Relaxed structures from a DFT study of Ge at the Σ5 (210)[001] symmetric tilt grain boundary in fcc Cu

They can include metastable forms and reference structures, such as a clean host or a free molecule. Learned potentials proposed many of the starting structures, and made any amorphous part.

A periodic cell (Cu179Ge), relaxed in r2SCAN with the first 30 atoms held:
180
Lattice="10.727 0 0 3.5757 7.9954 0 0 0 24.6857" pbc="T T T"
Cu 2.682 3.903 0
Cu 6.257 3.903 0
Cu 9.833 3.903 0
Cu 4.47 7.901 0
Cu 8.045 7.901 0
Cu 11.621 7.901 0
Cu 4.47 2.358 1.133
Cu 8.045 2.358 1.133
Cu 11.621 2.358 1.133
Cu 6.257 6.355 1.133
Cu 9.833 6.355 1.133
Cu 13.409 6.355 1.133
Cu 2.682 0.771 1.672
Cu 6.257 0.771 1.672
Cu 9.833 0.771 1.672
Cu 4.47 4.769 1.672
Cu 8.045 4.769 1.672
Cu 11.621 4.769 1.672
Cu 2.682 0.771 23.013
Cu 6.257 0.771 23.013
Cu 9.833 0.771 23.013
Cu 4.47 4.769 23.013
Cu 8.045 4.769 23.013
Cu 11.621 4.769 23.013
Cu 4.47 2.358 23.553
Cu 8.045 2.358 23.553
Cu 11.621 2.358 23.553
Cu 6.257 6.355 23.553
Cu 9.833 6.355 23.553
Cu 13.409 6.355 23.553
Cu 2.682 3.203 2.561
Cu 6.258 3.205 2.558
Cu 9.833 3.203 2.559
Cu 4.469 7.2 2.562
Cu 8.046 7.2 2.561
Cu 11.622 7.2 2.561
Cu 0.892 1.563 3.401
Cu 4.471 1.563 3.401
Cu 8.045 1.563 3.399
Cu 2.68 5.561 3.401
Cu 6.257 5.562 3.402
Cu 9.835 5.56 3.401
Cu 4.469 3.978 4.154
Cu 8.045 3.979 4.152
Cu 11.62 3.977 4.153
Cu 6.257 7.975 4.153
Cu 9.835 7.974 4.154
Cu 13.407 7.974 4.153
Cu 2.682 2.376 4.962
Cu 6.26 2.378 4.96
Cu 9.83 2.378 4.96
Cu 4.466 6.373 4.965
Cu 8.048 6.374 4.964
Cu 11.621 6.374 4.967
Cu 0.89 0.771 5.776
Cu 4.472 0.771 5.776
Cu 8.045 0.772 5.776
Cu 2.679 4.768 5.775
Cu 6.258 4.766 5.777
Cu 9.833 4.769 5.777
Cu 6.257 7.16 6.542
Cu 4.471 3.172 6.553
Cu 8.046 3.173 6.552
Cu 11.618 3.17 6.551
Cu 9.833 7.17 6.555
Cu 13.408 7.168 6.557
Cu 2.682 1.57 7.357
Cu 6.261 1.572 7.366
Cu 9.829 1.568 7.365
Cu 4.468 5.563 7.37
Cu 8.048 5.566 7.367
Cu 11.617 5.565 7.369
Cu 2.678 3.978 8.173
Cu 6.262 3.977 8.181
Cu 9.831 3.972 8.175
Cu 4.455 7.96 8.175
Cu 8.058 7.963 8.175
Cu 11.62 7.964 8.175
Cu 4.488 2.406 8.932
Cu 8.048 2.393 8.934
Cu 11.6 2.4 8.931
Cu 6.257 6.377 8.939
Cu 9.836 6.386 8.94
Cu 13.404 6.382 8.941
Ge 2.682 0.748 9.807
Cu 9.811 0.748 9.776
Cu 6.279 0.756 9.776
Cu 11.617 4.749 9.776
Cu 4.465 4.755 9.784
Cu 8.052 4.76 9.776
Cu 2.679 3.207 10.688
Cu 6.27 3.196 10.659
Cu 9.824 3.196 10.66
Cu 4.447 7.17 10.706
Cu 8.072 7.178 10.702
Cu 11.617 7.189 10.669
Cu 0.864 1.609 11.219
Cu 4.498 1.616 11.219
Cu 8.047 1.61 11.219
Cu 2.665 5.596 11.217
Cu 6.264 5.585 11.22
Cu 9.842 5.595 11.217
Cu 11.609 4.042 12.349
Cu 4.476 4.052 12.346
Cu 8.05 4.054 12.348
Cu 2.683 0.044 12.394
Cu 6.267 0.059 12.353
Cu 9.82 0.054 12.353
Cu 0.881 1.6 13.488
Cu 4.48 1.604 13.487
Cu 8.044 1.604 13.486
Cu 2.677 5.593 13.481
Cu 6.257 5.604 13.484
Cu 9.834 5.599 13.483
Cu 2.68 3.184 14.015
Cu 6.26 3.195 14.025
Cu 9.828 3.192 14.029
Cu 4.461 7.187 14.019
Cu 8.051 7.191 14.022
Cu 11.62 7.187 14.026
Cu 2.681 0.759 14.914
Cu 6.262 0.758 14.919
Cu 9.826 0.757 14.919
Cu 4.467 4.753 14.91
Cu 8.045 4.757 14.913
Cu 11.62 4.751 14.912
Cu 4.469 2.396 15.754
Cu 8.044 2.398 15.756
Cu 11.619 2.396 15.755
Cu 6.256 6.395 15.751
Cu 9.833 6.393 15.752
Cu 13.407 6.393 15.75
Cu 2.681 3.974 16.503
Cu 6.255 3.977 16.505
Cu 9.833 3.976 16.508
Cu 4.467 7.973 16.504
Cu 8.045 7.973 16.505
Cu 11.62 7.972 16.512
Cu 2.681 1.577 17.318
Cu 6.257 1.578 17.319
Cu 9.832 1.578 17.32
Cu 4.468 5.575 17.315
Cu 8.045 5.575 17.316
Cu 11.621 5.575 17.316
Cu 4.469 3.182 18.131
Cu 8.044 3.183 18.133
Cu 11.621 3.182 18.132
Cu 6.256 7.18 18.129
Cu 9.832 7.179 18.132
Cu 13.409 7.179 18.132
Cu 0.894 0.78 18.906
Cu 4.47 0.78 18.905
Cu 8.044 0.78 18.908
Cu 2.681 4.777 18.905
Cu 6.257 4.778 18.905
Cu 9.833 4.779 18.906
Cu 2.682 2.385 19.72
Cu 6.256 2.385 19.721
Cu 9.832 2.385 19.721
Cu 4.469 6.382 19.721
Cu 8.044 6.383 19.72
Cu 11.621 6.382 19.72
Cu 4.47 3.983 20.531
Cu 8.045 3.984 20.532
Cu 11.621 3.983 20.531
Cu 6.257 7.981 20.53
Cu 9.833 7.981 20.532
Cu 13.408 7.981 20.532
Cu 0.894 1.566 21.283
Cu 4.47 1.565 21.284
Cu 8.045 1.566 21.285
Cu 2.682 5.564 21.283
Cu 6.257 5.564 21.284
Cu 9.833 5.563 21.284
Cu 2.682 3.205 22.124
Cu 6.258 3.205 22.124
Cu 9.833 3.205 22.125
Cu 4.47 7.203 22.125
Cu 8.045 7.202 22.125
Cu 11.621 7.202 22.125

A periodic cell (Cu179Ge), relaxed in r2SCAN with the first 30 atoms held:
180
Lattice="10.727 0 0 3.5757 7.9954 0 0 0 24.6857" pbc="T T T"
Cu 2.682 3.903 0
Cu 6.257 3.903 0
Cu 9.833 3.903 0
Cu 4.47 7.901 0
Cu 8.045 7.901 0
Cu 11.621 7.901 0
Cu 4.47 2.358 1.133
Cu 8.045 2.358 1.133
Cu 11.621 2.358 1.133
Cu 6.257 6.355 1.133
Cu 9.833 6.355 1.133
Cu 13.409 6.355 1.133
Cu 2.682 0.771 1.672
Cu 6.257 0.771 1.672
Cu 9.833 0.771 1.672
Cu 4.47 4.769 1.672
Cu 8.045 4.769 1.672
Cu 11.621 4.769 1.672
Cu 2.682 0.771 23.013
Cu 6.257 0.771 23.013
Cu 9.833 0.771 23.013
Cu 4.47 4.769 23.013
Cu 8.045 4.769 23.013
Cu 11.621 4.769 23.013
Cu 4.47 2.358 23.553
Cu 8.045 2.358 23.553
Cu 11.621 2.358 23.553
Cu 6.257 6.355 23.553
Cu 9.833 6.355 23.553
Cu 13.409 6.355 23.553
Cu 2.683 3.202 2.56
Cu 6.258 3.202 2.558
Cu 9.833 3.201 2.56
Cu 4.47 7.2 2.561
Cu 8.046 7.199 2.559
Cu 11.62 7.198 2.56
Cu 0.893 1.56 3.4
Cu 4.471 1.56 3.4
Cu 8.044 1.56 3.4
Cu 2.683 5.559 3.401
Cu 6.258 5.559 3.4
Cu 9.832 5.558 3.4
Cu 4.472 3.976 4.15
Cu 8.042 3.975 4.15
Cu 11.621 3.973 4.154
Cu 6.26 7.97 4.153
Cu 9.832 7.97 4.153
Cu 13.405 7.97 4.153
Cu 2.685 2.374 4.963
Cu 6.257 2.375 4.962
Cu 9.829 2.374 4.963
Cu 4.471 6.369 4.964
Cu 8.045 6.371 4.963
Cu 11.618 6.368 4.963
Cu 0.895 0.757 5.764
Cu 4.471 0.767 5.775
Cu 8.041 0.765 5.776
Cu 2.684 4.766 5.778
Cu 6.259 4.767 5.776
Cu 9.828 4.765 5.776
Cu 11.621 3.171 6.539
Cu 4.474 3.172 6.554
Cu 8.042 3.168 6.554
Cu 6.262 7.165 6.555
Cu 9.83 7.165 6.553
Cu 13.407 7.164 6.554
Cu 2.7 1.559 7.361
Cu 6.256 1.565 7.365
Cu 9.815 1.555 7.361
Cu 4.471 5.565 7.37
Cu 8.047 5.563 7.368
Cu 11.617 5.574 7.364
Cu 2.699 3.977 8.185
Cu 6.26 3.976 8.178
Cu 9.815 3.971 8.183
Cu 4.47 7.948 8.18
Cu 8.05 7.964 8.18
Cu 11.613 7.962 8.182
Cu 4.493 2.394 8.943
Cu 8.022 2.386 8.942
Ge 11.621 2.391 8.944
Cu 6.262 6.387 8.938
Cu 9.83 6.382 8.938
Cu 13.406 6.385 8.937
Cu 2.708 0.742 9.79
Cu 6.254 0.746 9.776
Cu 9.809 0.734 9.793
Cu 4.475 4.762 9.784
Cu 8.044 4.754 9.78
Cu 11.618 4.759 9.793
Cu 2.715 3.202 10.725
Cu 6.259 3.2 10.668
Cu 9.8 3.194 10.725
Cu 4.477 7.184 10.692
Cu 8.048 7.191 10.673
Cu 11.612 7.182 10.674
Cu 0.895 1.602 11.216
Cu 4.492 1.602 11.219
Cu 8.021 1.592 11.218
Cu 2.683 5.614 11.213
Cu 6.267 5.609 11.216
Cu 9.824 5.605 11.217
Cu 9.828 0.072 12.347
Cu 2.69 0.077 12.35
Cu 6.254 0.054 12.355
Cu 4.485 4.071 12.352
Cu 8.033 4.066 12.356
Cu 11.619 4.082 12.367
Cu 0.893 1.622 13.479
Cu 4.473 1.622 13.483
Cu 8.042 1.619 13.482
Cu 2.685 5.62 13.479
Cu 6.258 5.619 13.482
Cu 9.828 5.617 13.482
Cu 2.684 3.209 14.017
Cu 6.258 3.208 14.03
Cu 9.83 3.207 14.018
Cu 4.471 7.207 14.017
Cu 8.043 7.205 14.026
Cu 11.621 7.202 14.022
Cu 2.682 0.773 14.911
Cu 6.258 0.77 14.912
Cu 9.832 0.771 14.91
Cu 4.47 4.772 14.913
Cu 8.044 4.77 14.915
Cu 11.621 4.771 14.912
Cu 13.409 6.407 15.749
Cu 4.469 2.41 15.752
Cu 8.045 2.409 15.752
Cu 11.62 2.411 15.75
Cu 6.256 6.409 15.752
Cu 9.833 6.407 15.752
Cu 2.681 3.988 16.503
Cu 6.257 3.989 16.507
Cu 9.833 3.988 16.503
Cu 4.469 7.986 16.503
Cu 8.046 7.986 16.506
Cu 11.621 7.986 16.505
Cu 2.682 1.589 17.316
Cu 6.257 1.588 17.316
Cu 9.833 1.589 17.316
Cu 4.469 5.586 17.316
Cu 8.045 5.587 17.316
Cu 11.621 5.587 17.316
Cu 4.469 3.192 18.13
Cu 8.045 3.191 18.13
Cu 11.621 3.192 18.13
Cu 6.257 7.19 18.13
Cu 9.833 7.189 18.131
Cu 13.408 7.189 18.13
Cu 0.894 0.788 18.905
Cu 4.47 0.788 18.905
Cu 8.045 0.788 18.905
Cu 2.682 4.785 18.904
Cu 6.257 4.786 18.905
Cu 9.833 4.786 18.904
Cu 2.682 2.392 19.72
Cu 6.257 2.391 19.72
Cu 9.833 2.392 19.72
Cu 4.469 6.389 19.72
Cu 8.045 6.389 19.72
Cu 11.621 6.389 19.72
Cu 4.47 3.988 20.531
Cu 8.045 3.989 20.531
Cu 11.621 3.989 20.53
Cu 6.258 7.987 20.531
Cu 9.834 7.985 20.532
Cu 13.409 7.986 20.53
Cu 0.894 1.57 21.283
Cu 4.471 1.569 21.284
Cu 8.045 1.57 21.283
Cu 2.683 5.567 21.283
Cu 6.257 5.567 21.283
Cu 9.834 5.567 21.283
Cu 2.682 3.207 22.124
Cu 6.258 3.207 22.124
Cu 9.833 3.207 22.125
Cu 4.469 7.205 22.125
Cu 8.045 7.204 22.125
Cu 11.621 7.205 22.126

A periodic cell (Cu180Ge), relaxed in r2SCAN with the first 30 atoms held:
181
Lattice="10.727 0 0 3.5757 7.9954 0 0 0 24.6857" pbc="T T T"
Cu 2.682 3.903 0
Cu 6.257 3.903 0
Cu 9.833 3.903 0
Cu 4.47 7.901 0
Cu 8.045 7.901 0
Cu 11.621 7.901 0
Cu 4.47 2.358 1.133
Cu 8.045 2.358 1.133
Cu 11.621 2.358 1.133
Cu 6.257 6.355 1.133
Cu 9.833 6.355 1.133
Cu 13.409 6.355 1.133
Cu 2.682 0.771 1.672
Cu 6.257 0.771 1.672
Cu 9.833 0.771 1.672
Cu 4.47 4.769 1.672
Cu 8.045 4.769 1.672
Cu 11.621 4.769 1.672
Cu 2.682 0.771 23.013
Cu 6.257 0.771 23.013
Cu 9.833 0.771 23.013
Cu 4.47 4.769 23.013
Cu 8.045 4.769 23.013
Cu 11.621 4.769 23.013
Cu 4.47 2.358 23.553
Cu 8.045 2.358 23.553
Cu 11.621 2.358 23.553
Cu 6.257 6.355 23.553
Cu 9.833 6.355 23.553
Cu 13.409 6.355 23.553
Cu 2.682 3.201 2.548
Cu 8.045 7.2 2.55
Cu 11.622 7.201 2.549
Cu 6.258 3.202 2.55
Cu 9.833 3.2 2.556
Cu 4.468 7.202 2.55
Cu 0.891 1.558 3.395
Cu 4.471 1.555 3.389
Cu 8.046 1.557 3.396
Cu 2.683 5.558 3.386
Cu 6.254 5.559 3.388
Cu 9.835 5.562 3.383
Cu 4.469 3.972 4.131
Cu 8.041 3.974 4.132
Cu 11.625 3.974 4.132
Cu 6.253 7.97 4.138
Cu 9.837 7.968 4.143
Cu 13.408 7.973 4.144
Cu 2.684 2.369 4.938
Cu 6.254 2.368 4.94
Cu 4.463 6.373 4.942
Cu 8.041 6.371 4.941
Cu 11.63 6.374 4.942
Cu 9.833 2.37 4.959
Cu 4.469 0.754 5.75
Cu 2.689 4.766 5.747
Cu 6.246 4.762 5.744
Cu 9.836 4.77 5.722
Cu 0.891 0.765 5.768
Cu 8.047 0.759 5.772
Cu 4.467 3.158 6.517
Cu 8.031 3.159 6.512
Cu 11.638 3.163 6.515
Cu 9.839 7.147 6.534
Cu 6.246 7.158 6.529
Cu 13.413 7.167 6.544
Cu 2.698 1.549 7.329
Cu 6.242 1.542 7.326
Cu 8.03 5.549 7.315
Cu 4.466 5.561 7.337
Cu 11.639 5.561 7.328
Cu 9.831 1.556 7.37
Cu 9.833 3.972 8.044
Cu 2.702 3.96 8.135
Cu 6.236 3.95 8.124
Cu 8.044 7.919 8.129
Cu 11.616 7.94 8.176
Cu 4.474 7.955 8.171
Cu 4.473 2.358 8.9
Cu 7.995 2.358 8.876
Cu 11.668 2.363 8.878
Cu 9.826 6.329 8.906
Cu 6.251 6.356 8.906
Cu 13.419 6.376 8.925
Cu 2.729 0.706 9.724
Cu 6.209 0.692 9.717
Cu 4.477 4.739 9.736
Cu 8.007 4.743 9.704
Cu 11.651 4.741 9.713
Cu 9.831 0.724 9.782
Cu 9.827 3.239 10.312
Cu 2.731 3.168 10.6
Cu 6.219 3.173 10.598
Cu 4.492 7.135 10.631
Cu 8.04 7.131 10.632
Cu 11.6 7.115 10.629
Cu 1.03 1.538 11.161
Cu 7.899 1.516 11.159
Cu 4.479 1.556 11.202
Cu 2.69 5.535 11.199
Cu 9.819 5.546 11.197
Cu 6.261 5.554 11.205
Ge 9.824 2.208 12.342
Cu 4.481 3.997 12.341
Cu 8.004 4.029 12.343
Cu 11.651 4.036 12.343
Cu 13.408 7.776 12.342
Cu 9.788 7.939 12.342
Cu 6.301 7.971 12.342
Cu 1.028 1.539 13.528
Cu 7.898 1.52 13.526
Cu 4.478 1.556 13.482
Cu 2.691 5.536 13.487
Cu 9.817 5.546 13.491
Cu 6.26 5.553 13.481
Cu 2.73 3.168 14.082
Cu 6.216 3.173 14.086
Cu 4.492 7.135 14.056
Cu 8.039 7.132 14.051
Cu 11.599 7.117 14.055
Cu 9.826 3.239 14.374
Cu 9.828 0.726 14.906
Cu 4.475 4.739 14.949
Cu 2.729 0.708 14.961
Cu 6.208 0.692 14.967
Cu 8.005 4.743 14.981
Cu 11.652 4.742 14.971
Cu 4.471 2.359 15.784
Cu 7.991 2.359 15.81
Cu 11.668 2.366 15.809
Cu 9.826 6.331 15.78
Cu 6.25 6.357 15.78
Cu 13.418 6.379 15.76
Cu 2.702 3.961 16.549
Cu 11.613 7.94 16.509
Cu 4.474 7.957 16.513
Cu 6.234 3.95 16.561
Cu 9.832 3.973 16.64
Cu 8.043 7.92 16.554
Cu 9.83 1.558 17.316
Cu 4.465 5.563 17.348
Cu 6.24 1.542 17.36
Cu 2.698 1.55 17.357
Cu 8.029 5.549 17.37
Cu 11.638 5.561 17.355
Cu 13.412 7.169 18.14
Cu 4.467 3.159 18.169
Cu 8.029 3.159 18.175
Cu 11.637 3.165 18.171
Cu 9.838 7.147 18.152
Cu 6.246 7.159 18.156
Cu 0.89 0.766 18.916
Cu 4.469 0.752 18.937
Cu 8.047 0.758 18.913
Cu 2.688 4.766 18.937
Cu 6.245 4.763 18.942
Cu 9.836 4.769 18.963
Cu 2.684 2.369 19.747
Cu 6.254 2.367 19.747
Cu 9.832 2.372 19.727
Cu 4.464 6.375 19.742
Cu 8.041 6.37 19.745
Cu 11.63 6.372 19.742
Cu 6.252 7.971 20.547
Cu 9.837 7.966 20.544
Cu 13.409 7.973 20.539
Cu 4.468 3.972 20.556
Cu 8.042 3.974 20.554
Cu 11.625 3.974 20.554
Cu 0.89 1.558 21.291
Cu 4.47 1.554 21.298
Cu 8.049 1.557 21.289
Cu 2.684 5.558 21.299
Cu 6.254 5.559 21.297
Cu 9.835 5.559 21.303
Cu 2.681 3.201 22.137
Cu 6.257 3.201 22.136
Cu 9.834 3.2 22.13
Cu 4.467 7.202 22.136
Cu 8.045 7.199 22.135
Cu 11.623 7.2 22.134

A slab (Cu180Ge), relaxed in r2SCAN with the first 30 atoms held:
181
Lattice="10.727 0 0 3.5757 7.9954 0 0 0 36.25" pbc="T T F"
Cu 2.678 0.809 16.051
Cu 6.254 0.809 16.051
Cu 9.829 0.809 16.051
Cu 4.466 4.806 16.051
Cu 8.042 4.806 16.051
Cu 11.617 4.806 16.051
Cu 4.466 2.399 16.594
Cu 8.042 2.399 16.594
Cu 11.617 2.399 16.594
Cu 6.254 6.396 16.594
Cu 9.829 6.396 16.594
Cu 13.405 6.396 16.594
Cu 2.678 3.949 17.728
Cu 6.254 3.949 17.728
Cu 9.829 3.949 17.728
Cu 4.466 7.947 17.728
Cu 8.042 7.947 17.728
Cu 11.617 7.947 17.728
Cu 4.466 2.401 18.861
Cu 8.042 2.401 18.861
Cu 11.617 2.401 18.861
Cu 6.254 6.399 18.861
Cu 9.829 6.399 18.861
Cu 13.405 6.399 18.861
Cu 2.678 0.811 19.405
Cu 6.254 0.811 19.405
Cu 9.829 0.811 19.405
Cu 4.466 4.809 19.405
Cu 8.042 4.809 19.405
Cu 11.617 4.809 19.405
Ge 11.617 3.995 5.693
Cu 0.886 1.635 6.422
Cu 4.501 1.588 6.478
Cu 8 1.605 6.481
Cu 2.645 5.588 6.455
Cu 6.247 5.634 6.491
Cu 9.859 5.58 6.455
Cu 2.73 3.18 7.12
Cu 9.777 3.181 7.124
Cu 6.246 3.21 7.172
Cu 4.441 7.205 7.152
Cu 8.065 7.183 7.157
Cu 11.61 7.21 7.17
Cu 2.674 0.778 7.886
Cu 6.251 0.778 7.929
Cu 9.826 0.783 7.896
Cu 4.464 4.799 7.919
Cu 8.033 4.791 7.917
Cu 11.617 4.828 8.048
Cu 4.467 2.415 8.761
Cu 8.035 2.414 8.765
Cu 11.615 2.416 8.755
Cu 6.251 6.424 8.763
Cu 9.814 6.418 8.775
Cu 13.416 6.426 8.769
Cu 0.893 0.028 9.545
Cu 4.457 0.017 9.562
Cu 8.041 0.007 9.562
Cu 2.692 4.008 9.555
Cu 6.251 4.013 9.563
Cu 9.812 4.007 9.556
Cu 2.678 1.611 10.338
Cu 9.828 1.606 10.339
Cu 6.251 1.601 10.355
Cu 4.471 5.611 10.354
Cu 8.032 5.606 10.358
Cu 11.618 5.617 10.39
Cu 4.467 3.207 11.158
Cu 8.038 3.204 11.16
Cu 11.617 3.208 11.152
Cu 6.25 7.207 11.157
Cu 9.823 7.206 11.167
Cu 13.413 7.208 11.162
Cu 0.891 0.814 11.944
Cu 9.825 4.807 11.95
Cu 4.458 0.813 11.952
Cu 8.045 0.808 11.95
Cu 2.683 4.809 11.951
Cu 6.252 4.807 11.957
Cu 2.677 2.416 12.754
Cu 6.253 2.414 12.755
Cu 9.83 2.416 12.753
Cu 4.468 6.416 12.763
Cu 8.037 6.416 12.76
Cu 11.618 6.421 12.772
Cu 2.675 0.017 13.568
Cu 6.252 0.02 13.565
Cu 9.833 0.019 13.567
Cu 4.465 4.012 13.567
Cu 8.042 4.014 13.566
Cu 11.617 4.016 13.563
Cu 0.89 1.604 14.322
Cu 4.465 1.601 14.328
Cu 8.041 1.6 14.325
Cu 2.679 5.6 14.325
Cu 6.253 5.597 14.329
Cu 9.828 5.599 14.325
Cu 2.677 3.241 15.163
Cu 6.255 3.238 15.161
Cu 9.829 3.24 15.164
Cu 4.466 7.241 15.168
Cu 8.042 7.239 15.164
Cu 11.617 7.241 15.168
Cu 2.678 3.24 20.294
Cu 6.254 3.24 20.294
Cu 9.829 3.241 20.295
Cu 4.466 7.239 20.295
Cu 8.041 7.239 20.294
Cu 11.617 7.238 20.296
Cu 0.889 1.602 21.132
Cu 4.465 1.602 21.133
Cu 8.041 1.602 21.132
Cu 2.678 5.6 21.132
Cu 6.253 5.6 21.133
Cu 9.829 5.6 21.132
Cu 2.676 0.018 21.886
Cu 6.252 0.018 21.885
Cu 9.828 0.018 21.886
Cu 4.465 4.016 21.886
Cu 8.04 4.016 21.885
Cu 11.616 4.016 21.884
Cu 2.676 2.418 22.703
Cu 6.251 2.417 22.702
Cu 9.827 2.417 22.703
Cu 4.464 6.415 22.704
Cu 8.039 6.415 22.703
Cu 11.615 6.415 22.704
Cu 0.888 0.811 23.507
Cu 4.463 0.81 23.507
Cu 8.039 0.81 23.507
Cu 2.675 4.808 23.507
Cu 6.251 4.808 23.507
Cu 9.827 4.808 23.506
Cu 4.464 3.211 24.292
Cu 8.039 3.211 24.292
Cu 11.615 3.211 24.29
Cu 6.251 7.208 24.292
Cu 9.827 7.208 24.291
Cu 13.403 7.208 24.292
Cu 2.675 1.608 25.103
Cu 6.251 1.607 25.103
Cu 9.826 1.607 25.103
Cu 4.463 5.605 25.104
Cu 8.039 5.605 25.103
Cu 11.614 5.605 25.104
Cu 0.887 0.005 25.904
Cu 4.462 0.005 25.905
Cu 8.038 0.004 25.904
Cu 2.674 4.002 25.904
Cu 6.25 4.002 25.905
Cu 9.826 4.002 25.904
Cu 4.462 2.417 26.694
Cu 8.037 2.417 26.694
Cu 11.612 2.417 26.693
Cu 6.25 6.415 26.694
Cu 9.825 6.415 26.694
Cu 13.4 6.415 26.694
Cu 2.673 0.822 27.489
Cu 6.249 0.822 27.489
Cu 9.824 0.822 27.489
Cu 4.461 4.819 27.489
Cu 8.037 4.82 27.489
Cu 11.612 4.819 27.49
Cu 2.672 3.187 28.343
Cu 6.248 3.187 28.344
Cu 9.824 3.187 28.343
Cu 4.461 7.185 28.343
Cu 8.036 7.185 28.344
Cu 11.611 7.185 28.344
Cu 0.885 1.606 29.088
Cu 4.46 1.606 29.09
Cu 8.036 1.606 29.089
Cu 2.673 5.603 29.089
Cu 6.248 5.603 29.09
Cu 9.824 5.604 29.089
Cu 2.672 0.024 29.767
Cu 6.248 0.025 29.768
Cu 9.824 0.024 29.766
Cu 4.46 4.022 29.767
Cu 8.037 4.022 29.767
Cu 11.612 4.022 29.767
